Relaxed crystal structures

Li2MgH4 (I4/mmm), relaxed in r2SCAN+rVV10:
{"group": "I4/mmm", "cell": {"a": 3.921, "c": 8.555}, "sites": [["Mg", "2a", 0, 0, 0], ["Li", "4d", 0, 0.5, 0.25], ["H", "4c", 0, 0.5, 0], ["H", "4e", 0, 0, 0.2243]]}

Li2BeH4 (I-4), relaxed in r2SCAN+rVV10:
{"group": "I-4", "cell": {"a": 3.983, "c": 8.119}, "sites": [["Be", "2a", 0, 0, 0], ["Li", "2b", 0, 0, 0.5], ["Li", "2c", 0, 0.5, 0.25], ["H", "8g", 0.197, 0.2169, 0.1044]]}

Cs2CdH4 (I-4m2), relaxed in r2SCAN+rVV10:
{"group": "I-4m2", "cell": {"a": 5.461, "c": 11.472}, "sites": [["Cs", "4e", 0, 0, 0.3376], ["Cd", "2a", 0, 0, 0], ["H", "8i", 0.2574, 0, 0.1002]]}

Li2MgH4 (I4/mmm), relaxed in r2SCAN:
{"group": "I4/mmm", "cell": {"a": 3.929, "c": 8.579}, "sites": [["Mg", "2a", 0, 0, 0], ["Li", "4d", 0, 0.5, 0.25], ["H", "4c", 0, 0.5, 0], ["H", "4e", 0, 0, 0.2239]]}

Li2MgH4 (Imma), relaxed in r2SCAN+rVV10:
{"group": "Imma", "cell": {"a": 5.702, "b": 5.874, "c": 8.111}, "sites": [["Mg", "4a", 0, 0, 0], ["Li", "4d", 0.25, 0.25, 0.75], ["Li", "4e", 0, 0.25, 0.3659], ["H", "8h", 0, 0.9818, 0.2359], ["H", "8i", 0.2286, 0.25, 0.9953]]}
